Relaxed surfaces of Fe3Ni2N (P4132)

Miller indices refer to the conventional cell with roughly a = 6.2 Å. A slab's termination, or an adsorbate's site, needn't be the most stable one. Unless it was free, the lattice is the bulk crystal's, which may come from another functional.

A (110) slab (36 Fe, 12 N and 24 Ni atoms, net moment 118.8 μB), relaxed in r2SCAN+rVV10 with the first 27 atoms held:
72
Lattice="6.2392 0 0 0 8.8236 0 0 0 27.3754" pbc="T T F"
Ni 1.98 1.612 11.482
Ni 5.819 5.005 11.482
N 3.9 7.721 11.482
Ni 0.42 0 12.075
Ni 1.14 6.618 12.075
Fe 5.961 2.561 12.23
Fe 1.838 4.057 12.23
Fe 4.957 6.973 12.94
Fe 2.842 8.469 12.94
Ni 3.539 2.206 13.094
Ni 4.26 4.412 13.094
Ni 5.099 0.594 13.688
N 0.78 3.309 13.688
Ni 2.7 6.024 13.688
Fe 1.282 1.458 14.043
Fe 0.278 5.16 14.043
Fe 0.78 7.721 14.398
N 2.34 0 14.791
Fe 5.459 2.916 14.791
Fe 2.34 3.702 14.791
N 5.459 6.618 14.791
Fe 3.9 7.721 15.184
Fe 3.398 1.458 15.539
Fe 4.401 5.16 15.539
Ni 5.819 0.594 15.894
N 3.9 3.309 15.894
Ni 1.98 6.024 15.894
Ni 5.989 0.465 7.137
Ni 1.81 6.153 7.137
Ni 1.068 2.224 7.737
Ni 0.492 4.394 7.737
Fe 5.847 6.958 7.918
Fe 1.952 8.484 7.918
Fe 4.912 2.49 8.483
Fe 2.887 4.128 8.483
Ni 4.287 0.014 8.609
Ni 3.513 6.604 8.609
Ni 2.709 1.64 9.212
Ni 5.09 4.978 9.212
N 0.78 7.721 9.369
Fe 0.267 0.754 9.684
Fe 1.293 5.863 9.684
Fe 0.78 3.309 10.035
N 5.447 2.222 10.414
N 2.352 4.395 10.414
Fe 5.444 7.312 10.4
Fe 2.355 8.129 10.4
Fe 3.9 3.309 10.751
Fe 4.403 0.747 11.121
Fe 3.396 5.87 11.121
Ni 1.174 2.206 16.516
Ni 0.386 4.412 16.516
Fe 5.975 6.988 16.624
Fe 1.824 8.453 16.624
Fe 4.981 2.553 17.364
Fe 2.818 4.065 17.364
Ni 4.185 0.043 17.462
Ni 3.614 6.575 17.462
N 0.78 7.721 18.151
Ni 2.599 1.595 18.335
Ni 5.2 5.023 18.335
Fe 0.27 0.769 18.391
Fe 1.29 5.848 18.391
Fe 0.78 3.309 18.864
Fe 5.382 7.37 19.1
Fe 2.417 8.071 19.1
N 5.509 2.201 19.316
N 2.29 4.417 19.316
Fe 3.9 3.309 19.423
Fe 4.408 0.697 19.761
Fe 3.391 5.921 19.761
N 3.9 7.721 20.247

A (110) slab (36 Fe, 12 N and 24 Ni atoms, net moment 118 μB), relaxed in r2SCAN+rVV10 with the first 24 atoms held:
72
Lattice="6.2392 0 0 0 8.8236 0 0 0 27.0205" pbc="T T F"
Fe 0.78 3.309 11.482
N 5.459 2.206 11.875
N 2.34 4.412 11.875
Fe 5.459 7.328 11.875
Fe 2.34 8.114 11.875
Fe 3.9 3.309 12.268
Fe 4.401 0.748 12.623
Fe 3.398 5.87 12.623
Ni 1.98 1.612 12.978
Ni 5.819 5.005 12.978
N 3.9 7.721 12.978
Ni 0.42 0 13.571
Ni 1.14 6.618 13.571
Fe 5.961 2.561 13.726
Fe 1.838 4.057 13.726
Fe 4.957 6.973 14.436
Fe 2.842 8.469 14.436
Ni 3.539 2.206 14.59
Ni 4.26 4.412 14.59
Ni 5.099 0.594 15.184
N 0.78 3.309 15.184
Ni 2.7 6.024 15.184
Fe 1.282 1.458 15.539
Fe 0.278 5.16 15.539
Fe 0.78 7.721 7.309
N 5.395 6.677 7.497
N 2.404 8.764 7.497
Fe 5.685 2.836 7.708
Fe 2.114 3.782 7.708
Fe 3.9 7.721 7.908
N 3.9 3.309 8.198
Fe 3.295 1.437 8.252
Fe 4.504 5.181 8.252
Ni 5.744 0.575 8.496
Ni 2.055 6.043 8.496
Ni 1.127 2.163 9.165
Ni 0.433 4.455 9.165
Fe 5.961 6.954 9.351
Fe 1.838 8.487 9.351
Fe 4.928 2.582 9.978
Fe 2.871 4.035 9.978
Ni 4.25 0.012 10.177
Ni 3.549 6.606 10.177
Ni 2.708 1.627 10.785
Ni 5.091 4.991 10.785
N 0.78 7.721 10.789
Fe 0.257 0.746 11.137
Fe 1.303 5.872 11.137
Fe 0.78 7.721 15.915
Fe 5.475 2.912 16.26
Fe 2.324 3.706 16.26
N 5.486 6.629 16.329
N 2.313 8.812 16.329
Fe 3.9 7.721 16.651
Fe 3.377 1.464 16.997
Fe 4.422 5.153 16.997
N 3.9 3.309 17.323
Ni 5.818 0.611 17.369
Ni 1.981 6.007 17.369
Ni 1.144 2.212 18.091
Ni 0.416 4.406 18.091
Fe 5.943 7.029 18.239
Fe 1.856 8.412 18.239
Fe 5.007 2.57 18.775
Fe 2.792 4.048 18.775
Ni 4.186 0.034 18.943
Ni 3.613 6.584 18.943
Ni 2.775 1.717 19.571
Ni 5.024 4.9 19.571
Fe 0.133 0.612 19.701
Fe 1.427 6.006 19.701
N 0.78 7.721 19.708

A (111) slab (36 Fe, 12 N and 24 Ni atoms, net moment 117.2 μB), relaxed in r2SCAN+rVV10 with the first 29 atoms held:
72
Lattice="8.8236 0 0 4.4118 7.6414 0 0 0 24.6699" pbc="T T F"
Ni 8.824 5.094 10.395
N 4.412 2.547 10.672
Fe 9.533 2.547 10.672
Fe 6.263 5.753 10.672
Fe 10.675 6.983 10.672
Ni 0 0 10.949
Ni 2.206 0.588 11.365
Ni 7.211 1.616 11.365
Ni 3.818 5.437 11.365
Fe 4.767 1.069 11.894
Fe 2.954 2.979 11.894
Fe 5.515 3.594 11.894
N 9.927 3.184 12.473
Fe 8.076 3.799 12.473
N 6.618 5.094 12.473
Fe 10.32 5.094 12.473
Fe 8.076 6.39 12.473
N 9.927 7.005 12.473
Fe 9.179 1.478 13.053
Fe 5.515 6.595 13.053
Fe 11.778 7.21 13.053
Ni 2.799 0.931 13.582
Ni 6.618 1.959 13.582
Ni 3.818 4.752 13.582
Ni 4.412 2.547 13.998
N 0 0 14.274
Fe 5.122 0 14.274
Fe 1.851 3.206 14.274
Fe 6.263 4.435 14.274
Fe 6.001 0.837 7.184
Fe 2.136 2.025 7.184
Fe 5.098 4.779 7.184
N 8.824 5.094 7.305
Ni 4.412 2.547 7.403
Ni 3.7 0.303 7.743
Ni 6.711 3.053 7.743
Ni 2.824 4.286 7.743
Fe 9.226 3.624 8.281
Fe 7.349 5.481 8.281
Fe 9.896 6.178 8.281
N 9.833 1.881 8.775
N 5.536 5.827 8.775
N 11.102 7.576 8.775
Fe 1.496 0.047 8.954
Fe 8.035 1.272 8.954
Fe 3.705 6.322 8.954
Fe 5.52 1.467 9.454
Fe 2.923 2.127 9.454
Fe 4.793 4.047 9.454
Ni 7.218 3.469 9.957
Ni 11.034 4.516 9.957
Ni 8.219 7.298 9.957
Ni 8.824 5.094 14.5
Ni 8.222 2.889 14.967
Ni 11.034 5.676 14.967
Ni 7.215 6.717 14.967
Fe 7.284 0.383 15.573
Fe 1.102 1.142 15.573
Fe 4.85 6.116 15.573
Fe 3.614 1.273 15.972
Fe 5.914 2.493 15.972
Fe 3.707 3.875 15.972
N 5.419 0.66 16.166
N 2.274 2.618 16.166
N 5.542 4.363 16.166
Fe 9.821 3.981 16.523
Fe 7.36 4.787 16.523
Fe 9.289 6.515 16.523
Ni 8.149 2.266 17.154
Ni 11.61 5.925 17.154
Ni 6.711 7.093 17.154
Ni 0 0 17.391

A (211) slab (48 Fe, 16 N and 32 Ni atoms, net moment 158.2 μB), relaxed in r2SCAN+rVV10:
96
Lattice="8.8236 0 0 0 10.8066 0 0 0 24.2845" pbc="T T F"
Fe 7.279 9.366 7.302
Ni 8.109 1.078 7.427
Fe 6.63 2.921 7.371
N 5.418 9.453 7.57
Fe 0.937 10.124 7.568
Ni 0.107 3.351 7.835
Fe 4.755 7.605 7.805
Ni 7.129 6.985 8.028
Fe 3.692 9.988 8.079
N 2.288 0.443 8.2
Ni 2.22 8.024 8.234
Ni 2.305 3.811 8.3
N 4.467 5.827 8.346
Fe 0.664 5.958 8.303
Fe 5.875 0.417 8.383
Ni 7.303 4.799 8.649
Fe 3.588 1.668 8.814
N 5.418 2.264 8.755
Ni 0.009 8.291 8.823
Fe 4.858 4.109 8.93
Fe 1.105 1.621 9.216
Ni 8.178 10.53 9.311
Fe 2.919 5.911 9.413
Fe 6.187 8.91 9.435
Fe 7.321 2.238 9.574
Fe 1.845 10.035 9.847
Fe 5.519 6.439 9.862
Ni 3.761 8.318 9.961
Fe 0.39 4.057 10.219
N 1.156 5.87 10.261
Ni 4.384 10.551 10.338
Ni 2.799 3.378 10.477
Fe 8.114 6.434 10.473
N 0.03 2.238 10.816
Fe 5.115 2.246 10.787
Ni 6.632 4.34 10.827
Ni 6.577 0.189 10.912
Fe 1.495 7.658 10.922
N 6.645 7.653 10.877
Ni 2.772 1.179 11.195
Fe 8.085 8.872 11.31
Ni 4.416 4.745 11.394
Fe 0.327 0.46 11.505
N 1.091 9.465 11.566
Ni 3.83 6.945 11.823
Fe 1.894 5.266 11.933
Fe 5.522 8.866 11.93
Fe 7.372 2.263 12.14
Fe 2.961 9.444 12.144
Fe 1.11 2.841 12.355
Fe 6.305 6.441 12.352
Ni 8.242 4.762 12.462
N 5.503 2.242 12.719
Fe 4.739 0.441 12.779
Ni 0.004 6.962 12.891
Fe 3.674 2.835 12.975
Ni 7.184 10.528 13.089
Ni 2.165 0.712 13.372
Fe 5.907 4.049 13.362
N 2.233 4.054 13.407
Ni 2.22 7.367 13.458
Fe 0.703 9.461 13.497
N 4.442 9.469 13.468
Fe 3.702 5.274 13.811
Ni 7.211 8.329 13.807
Ni 8.795 1.156 13.946
N 5.568 5.837 14.023
Fe 4.802 7.65 14.066
Ni 8.172 3.389 14.323
Fe 6.257 1.672 14.437
Fe 1.107 5.268 14.422
Fe 2.909 9.469 14.71
Fe 1.776 2.797 14.849
Fe 7.331 5.796 14.872
Ni 3.766 1.177 14.974
Fe 5.517 10.086 15.068
Fe 0.446 7.598 15.355
Ni 4.421 3.416 15.461
N 1.006 9.443 15.53
Fe 8 10.039 15.47
Ni 2.892 6.908 15.636
Fe 1.463 0.484 15.901
N 0.056 5.88 15.938
Fe 5.075 5.749 15.981
Ni 6.717 7.896 15.985
N 6.7 0.457 16.084
Ni 6.632 3.684 16.051
Fe 8.104 1.72 16.206
Ni 2.717 4.722 16.257
Ni 4.518 8.356 16.449
Fe 0.343 4.102 16.48
Fe 5.349 1.583 16.716
N 1.007 2.254 16.714
Fe 2.218 8.786 16.913
Ni 3.697 10.63 16.857
Fe 2.867 2.341 16.983

A (210) slab (48 Fe, 16 N and 32 Ni atoms, net moment 157.7 μB), relaxed in r2SCAN+rVV10 with the first 36 atoms held:
96
Lattice="6.2392 0 0 0 13.9513 0 0 0 25.8084" pbc="T T F"
Fe 4.957 8.944 10.792
Ni 2.7 7.808 11.202
Fe 5.459 4.51 11.266
Fe 0.278 6.875 11.266
Fe 2.842 10.363 11.266
Fe 3.398 2.89 11.514
Fe 2.34 5.256 11.514
Fe 5.961 13.354 11.514
Ni 5.819 1.958 11.578
Fe 1.838 0.822 11.987
Ni 3.539 12.744 12.222
Ni 5.099 11.027 12.275
N 3.9 4.534 12.436
N 5.459 8.022 12.436
Fe 0.78 9.193 12.412
Ni 1.14 3.3 12.651
Fe 4.401 6.402 12.685
Ni 4.26 0.885 12.919
Fe 1.282 11.734 12.885
N 2.34 10.115 13.134
N 0.78 13.603 13.134
Fe 3.9 8.944 13.158
Ni 0.42 5.393 13.348
Ni 1.98 7.11 13.295
Fe 4.957 3.364 13.583
Ni 2.7 2.227 13.992
Fe 0.278 1.295 14.056
Fe 2.842 4.783 14.056
Fe 5.459 12.881 14.056
Fe 5.961 7.773 14.304
Fe 3.398 11.261 14.304
Fe 2.34 13.627 14.304
Ni 5.819 10.329 14.368
Fe 1.838 9.193 14.778
Ni 3.539 7.163 15.012
Ni 5.099 5.446 15.065
Ni 1.033 0.428 7.246
Ni 0.473 2.549 7.842
Ni 1.761 4.429 7.767
Fe 4.892 0.674 8.071
Ni 2.755 13.401 8.358
Fe 2.842 2.09 8.476
Fe 5.75 10.092 8.64
Fe 0.377 12.486 8.603
Fe 5.815 4.979 8.784
Ni 5.794 7.521 8.76
Fe 2.195 10.913 8.794
Fe 3.413 8.389 8.978
Fe 1.845 6.38 9.236
Ni 3.454 4.368 9.325
Ni 5.066 2.692 9.445
N 3.928 10.182 9.406
Fe 0.746 0.814 9.681
Ni 1.193 8.824 9.684
N 5.39 13.587 9.674
Fe 4.397 11.963 9.876
Ni 4.234 6.434 10.027
Fe 1.276 3.344 10.128
Fe 3.882 0.579 10.378
N 2.333 1.723 10.383
N 0.774 5.221 10.381
Ni 2.009 12.695 10.486
Ni 0.459 10.928 10.605
N 5.486 2.439 15.24
Fe 0.785 3.617 15.209
N 3.9 12.898 15.234
Fe 4.412 0.822 15.502
Ni 1.169 11.624 15.474
Fe 1.285 6.175 15.678
Ni 4.196 9.304 15.692
Fe 3.906 3.379 15.899
N 2.362 4.632 15.903
N 0.743 7.995 16.004
Ni 1.977 1.526 16.121
Ni 0.395 13.732 16.124
Fe 4.962 11.696 16.374
Fe 5.363 7.284 16.831
Fe 0.235 9.672 16.803
Fe 2.795 13.072 16.83
Fe 2.4 8.017 16.997
Ni 2.58 10.467 17.013
Fe 3.518 5.739 17.131
Fe 6.045 2.1 17.207
Ni 5.951 4.813 17.162
Fe 1.871 3.705 17.464
Ni 3.537 1.595 17.838
Ni 5.104 13.802 17.887
N 3.849 7.383 18.029
Fe 0.666 11.911 17.976
N 1.61 2.029 18.12
Fe 4.374 9.199 18.085
N 5.456 10.741 18.143
Ni 4.3 3.735 18.241
Fe 1.279 0.27 18.363
Fe 3.892 11.828 18.592
N 2.206 12.664 18.711

A (100) slab (24 Fe, 8 N and 16 Ni atoms, net moment 79 μB), relaxed in r2SCAN+rVV10:
48
Lattice="6.2392 0 0 0 6.2392 0 0 0 26.0625" pbc="T T F"
Fe 3.894 1.81 7.181
Ni 2.703 5.65 7.327
N 5.393 0.787 7.542
Fe 2.056 3.367 7.804
Ni 4.365 4.146 7.864
Fe 0.238 5.607 8.073
Ni 1.982 1.113 8.644
Fe 6.014 2.237 8.612
N 0.668 3.925 9.039
Fe 4.411 0.254 9.138
Ni 3.569 2.668 9.503
Fe 2.286 4.96 9.684
Fe 5.439 4.376 10.189
Ni 0.443 0.434 10.323
Fe 1.271 2.857 10.654
N 3.88 5.446 10.696
Ni 5.115 1.975 11.081
Fe 2.825 0.794 11.174
Fe 3.389 3.885 11.746
Ni 1.104 5.103 11.898
N 2.32 2.351 12.243
Fe 4.945 5.968 12.237
Ni 5.804 3.545 12.632
Fe 0.761 1.299 12.751
Fe 3.88 1.821 13.311
Ni 2.684 5.814 13.431
N 5.44 0.769 13.82
Fe 1.825 3.39 13.825
Ni 4.224 4.256 14.164
Fe 0.269 5.474 14.316
Fe 5.945 2.326 14.889
Ni 1.996 1.144 14.982
Fe 4.391 0.263 15.409
N 0.761 3.913 15.366
Ni 3.562 2.686 15.739
Fe 2.319 4.983 15.873
Fe 5.406 4.399 16.379
Ni 0.449 0.452 16.56
Fe 1.291 2.865 16.924
N 3.787 5.434 17.024
Ni 5.102 2.007 17.419
Fe 2.894 0.882 17.451
Fe 3.357 3.752 17.99
Ni 1.246 5.213 18.199
Fe 5.176 5.992 18.259
N 2.273 2.333 18.521
Ni 5.823 3.709 18.735
Fe 0.774 1.309 18.882
